Relaxed structures: P-6m2 WC(10-10) on R3m GeTe(11-20)

13 cells of WC(10-10) on 4 of GeTe(11-20), with [1-21-9] along [1-10-1]; the film is strained by +1.5% and −4.5% in the plane and +0.9% along its normal. The learned potential PET-MAD placed the film on the substrate, for up to three pairs of terminations. DFT then relaxed up to 6 Å on each side of the interface, with the rest of the substrate held and the rest of the film rigid, and the same atoms of each slab alone.

The interface (65 C, 44 Ge, 44 Te and 65 W atoms), relaxed in r2SCAN+rVV10:
218
Lattice="8.639 0 0 0.562 12.0039 0 0 0 48" pbc="T T F"
Te 4.105 2.761 6.988
Te 8.424 2.761 6.988
Te 4.386 8.762 6.988
Te 8.705 8.762 6.988
Ge 4.02 0.068 7.258
Ge 8.339 0.068 7.258
Ge 4.301 6.07 7.258
Ge 8.62 6.07 7.258
Ge 2.08 2.937 8.869
Ge 6.399 2.937 8.869
Ge 2.361 8.939 8.869
Ge 6.68 8.939 8.869
Te 2.084 5.783 9.062
Te 6.403 5.783 9.062
Te 2.365 11.785 9.062
Te 6.684 11.785 9.062
Ge 4.233 0.078 11.334
Ge 8.552 0.078 11.334
Te 4.142 2.795 11.255
Te 8.461 2.795 11.255
Ge 4.514 6.08 11.334
Ge 8.833 6.08 11.334
Te 4.423 8.796 11.255
Te 8.742 8.796 11.255
Ge 2.281 2.988 13.318
Ge 6.601 2.988 13.318
Te 2.133 5.795 13.318
Te 6.453 5.795 13.318
Ge 2.562 8.99 13.318
Ge 6.882 8.99 13.318
Te 2.414 11.797 13.318
Te 6.734 11.797 13.318
Te 4.152 2.794 15.407
Te 8.472 2.794 15.407
Ge 4.582 5.989 15.407
Ge 8.901 5.989 15.407
Te 4.433 8.796 15.407
Te 8.753 8.796 15.407
Ge 4.863 11.991 15.407
Ge 9.182 11.991 15.407
Ge 2.281 2.988 17.495
Ge 6.601 2.988 17.495
Te 2.133 5.795 17.495
Te 6.453 5.795 17.495
Ge 2.562 8.99 17.495
Ge 6.882 8.99 17.495
Te 2.414 11.797 17.495
Te 6.734 11.797 17.495
Te 4.152 2.794 19.583
Te 8.472 2.794 19.583
Ge 4.582 5.989 19.583
Ge 8.901 5.989 19.583
Te 4.433 8.796 19.583
Te 8.753 8.796 19.583
Ge 4.863 11.991 19.583
Ge 9.182 11.991 19.583
Ge 2.281 2.988 21.672
Ge 6.601 2.988 21.672
Te 2.133 5.795 21.672
Te 6.453 5.795 21.672
Ge 2.562 8.99 21.672
Ge 6.882 8.99 21.672
Te 2.414 11.797 21.672
Te 6.734 11.797 21.672
Te 4.452 8.802 23.71
Te 8.786 8.836 23.73
Te 4.166 2.786 23.806
Ge 4.438 6.004 23.811
Ge 8.811 6 23.844
Ge 9.169 11.933 23.78
Te 8.486 2.821 23.881
Ge 4.743 11.908 23.993
Ge 2.137 3.166 25.666
Te 6.469 5.899 25.69
Ge 6.489 3.22 25.849
Te 2.109 5.839 25.827
Ge 2.401 8.969 25.823
Ge 6.936 9.098 25.827
Te 2.445 11.75 25.769
Te 6.643 11.805 26.054
Te 8.879 9.262 27.785
Te 4.419 8.416 27.924
Te 8.633 3.409 28.014
Ge 4.574 11.198 28.109
Te 3.786 2.287 28.331
Ge 0.215 0.523 28.5
Ge 4.577 5.14 28.49
Ge 8.036 6.79 28.486
C 1.599 0.063 30.084
C 8.498 3.707 30.145
C 5.843 4.666 30.104
C 3.319 5.541 30.117
C 6.726 7.373 30.119
C 4.059 8.343 30.084
C 4.855 11.097 30.089
C 7.726 0.927 30.192
C 5.057 1.862 30.175
C 2.505 2.762 30.158
C 0.636 6.483 30.166
C 1.469 9.251 30.256
C 7.47 10.187 30.263
W 3.361 0.919 30.917
W 0.771 1.86 30.94
W 6.785 2.782 30.885
W 1.578 4.652 30.87
W 7.574 5.544 30.927
W 4.988 6.491 30.922
W 2.347 7.413 30.891
W 8.383 8.332 30.935
W 5.783 9.246 30.888
W 3.131 10.182 30.899
W 6.567 11.999 30.898
W 4.185 3.722 30.952
W 0.527 11.081 30.964
C 4.69 0.475 32.583
C 2.081 1.402 32.598
C 8.091 2.333 32.595
C 5.495 3.244 32.587
C 2.864 4.177 32.583
C 0.263 5.091 32.581
C 6.282 6.016 32.594
C 3.664 6.951 32.578
C 1.061 7.863 32.596
C 7.071 8.79 32.592
C 4.463 9.71 32.572
C 1.852 10.633 32.603
C 7.859 11.568 32.614
W 6.395 1.405 33.446
W 1.167 3.252 33.446
W 7.191 4.174 33.444
W 1.962 6.02 33.437
W 5.37 7.868 33.443
W 2.76 8.792 33.444
W 6.161 10.635 33.444
W 3.553 11.561 33.446
W 0.372 0.483 33.457
W 3.784 2.323 33.455
W 4.573 5.097 33.451
W 7.987 6.944 33.45
W 8.78 9.715 33.461
C 1.681 0.018 35.127
C 7.705 0.942 35.127
C 5.09 1.865 35.127
C 2.475 2.788 35.127
C 8.499 3.712 35.127
C 5.884 4.635 35.127
C 3.269 5.559 35.127
C 0.655 6.482 35.127
C 6.679 7.405 35.127
C 4.064 8.329 35.127
C 1.449 9.252 35.127
C 7.473 10.176 35.127
C 4.858 11.099 35.127
W 6 0.017 35.984
W 3.385 0.941 35.984
W 0.77 1.864 35.984
W 6.794 2.788 35.984
W 4.179 3.711 35.984
W 1.564 4.634 35.984
W 7.588 5.558 35.984
W 4.973 6.481 35.984
W 2.358 7.404 35.984
W 8.382 8.328 35.984
W 5.767 9.251 35.984
W 3.152 10.175 35.984
W 0.538 11.098 35.984
C 4.69 0.481 37.666
C 2.075 1.404 37.666
C 8.099 2.327 37.666
C 5.484 3.251 37.666
C 2.87 4.174 37.666
C 0.255 5.098 37.666
C 6.279 6.021 37.666
C 3.664 6.944 37.666
C 1.049 7.868 37.666
C 7.073 8.791 37.666
C 4.458 9.714 37.666
C 1.843 10.638 37.666
C 7.867 11.561 37.666
W 0.372 0.479 38.536
W 6.396 1.403 38.536
W 3.781 2.326 38.536
W 1.166 3.249 38.536
W 7.19 4.173 38.536
W 4.575 5.096 38.536
W 1.961 6.019 38.536
W 7.985 6.943 38.536
W 5.37 7.866 38.536
W 2.755 8.79 38.536
W 8.779 9.713 38.536
W 6.164 10.636 38.536
W 3.549 11.56 38.536
C 1.678 0.018 40.236
C 7.702 0.941 40.236
C 5.087 1.865 40.236
C 2.472 2.788 40.236
C 8.496 3.711 40.236
C 5.882 4.635 40.236
C 3.267 5.558 40.236
C 0.652 6.482 40.236
C 6.676 7.405 40.236
C 4.061 8.328 40.236
C 1.446 9.252 40.236
C 7.47 10.175 40.236
C 4.855 11.098 40.236
W 6 0.017 40.995
W 3.385 0.94 40.995
W 0.77 1.864 40.995
W 6.794 2.787 40.995
W 4.179 3.711 40.995
W 1.564 4.634 40.995
W 7.588 5.557 40.995
W 4.973 6.481 40.995
W 2.358 7.404 40.995
W 8.382 8.328 40.995
W 5.767 9.251 40.995
W 3.152 10.174 40.995
W 0.538 11.098 40.995

The strained slab of P-6m2 WC(10-10) alone (65 C and 65 W atoms), relaxed in r2SCAN+rVV10:
130
Lattice="8.639 0 0 0.562 12.0039 0 0 0 24" pbc="T T F"
C 1.635 0.068 6.608
C 7.659 0.991 6.609
C 5.045 1.915 6.608
C 2.429 2.838 6.609
C 8.454 3.761 6.608
C 5.839 4.685 6.608
C 3.224 5.608 6.609
C 0.609 6.532 6.608
C 6.633 7.455 6.608
C 4.018 8.378 6.608
C 1.403 9.302 6.608
C 7.427 10.225 6.608
C 4.812 11.148 6.608
W 5.955 0.068 7.259
W 3.34 0.991 7.259
W 0.725 1.915 7.259
W 6.749 2.838 7.259
W 4.134 3.761 7.259
W 1.519 4.685 7.259
W 7.543 5.608 7.259
W 4.928 6.532 7.259
W 2.313 7.455 7.259
W 8.337 8.378 7.259
W 5.723 9.302 7.259
W 3.108 10.225 7.259
W 9.132 11.148 7.259
C 4.647 0.529 8.967
C 2.033 1.453 8.967
C 8.057 2.376 8.967
C 5.442 3.3 8.967
C 2.827 4.223 8.967
C 8.851 5.146 8.967
C 6.236 6.07 8.967
C 3.621 6.993 8.967
C 1.006 7.916 8.967
C 7.03 8.84 8.967
C 4.415 9.763 8.967
C 1.8 10.687 8.967
C 7.824 11.61 8.967
W 0.328 0.53 9.819
W 6.352 1.453 9.819
W 3.737 2.376 9.819
W 1.122 3.3 9.819
W 7.146 4.223 9.819
W 4.531 5.146 9.819
W 1.916 6.07 9.819
W 7.94 6.993 9.819
W 5.325 7.917 9.819
W 2.711 8.84 9.819
W 8.735 9.763 9.819
W 6.12 10.687 9.819
W 3.505 11.61 9.819
C 1.636 0.069 11.501
C 7.66 0.992 11.501
C 5.045 1.915 11.501
C 2.43 2.839 11.501
C 8.454 3.762 11.501
C 5.839 4.685 11.501
C 3.224 5.609 11.501
C 0.609 6.532 11.501
C 6.633 7.455 11.501
C 4.018 8.379 11.501
C 1.403 9.302 11.501
C 7.428 10.226 11.501
C 4.813 11.149 11.501
W 5.954 0.067 12.358
W 3.339 0.991 12.358
W 0.724 1.914 12.358
W 6.748 2.838 12.358
W 4.134 3.761 12.358
W 1.519 4.684 12.358
W 7.543 5.608 12.358
W 4.928 6.531 12.358
W 2.313 7.455 12.358
W 8.337 8.378 12.358
W 5.722 9.301 12.358
W 3.107 10.225 12.358
W 9.131 11.148 12.358
C 4.645 0.531 14.039
C 2.03 1.454 14.039
C 8.054 2.377 14.039
C 5.439 3.301 14.039
C 2.824 4.224 14.039
C 8.848 5.148 14.039
C 6.233 6.071 14.039
C 3.618 6.994 14.039
C 1.003 7.918 14.039
C 7.027 8.841 14.039
C 4.412 9.764 14.039
C 1.798 10.688 14.039
C 7.822 11.611 14.039
W 0.327 0.529 14.909
W 6.351 1.453 14.909
W 3.736 2.376 14.909
W 1.121 3.299 14.909
W 7.145 4.223 14.909
W 4.53 5.146 14.909
W 1.915 6.069 14.909
W 7.939 6.993 14.909
W 5.324 7.916 14.909
W 2.709 8.84 14.909
W 8.733 9.763 14.909
W 6.119 10.686 14.909
W 3.504 11.61 14.909
C 1.633 0.068 16.609
C 7.657 0.991 16.609
C 5.042 1.915 16.609
C 2.427 2.838 16.609
C 8.451 3.762 16.609
C 5.836 4.685 16.609
C 3.221 5.608 16.609
C 0.606 6.532 16.609
C 6.63 7.455 16.609
C 4.016 8.379 16.609
C 1.401 9.302 16.609
C 7.425 10.225 16.609
C 4.81 11.149 16.609
W 5.954 0.067 17.369
W 3.339 0.991 17.369
W 0.724 1.914 17.369
W 6.748 2.837 17.369
W 4.133 3.761 17.369
W 1.519 4.684 17.369
W 7.543 5.607 17.369
W 4.928 6.531 17.369
W 2.313 7.454 17.369
W 8.337 8.378 17.369
W 5.722 9.301 17.369
W 3.107 10.224 17.369
W 9.131 11.148 17.369
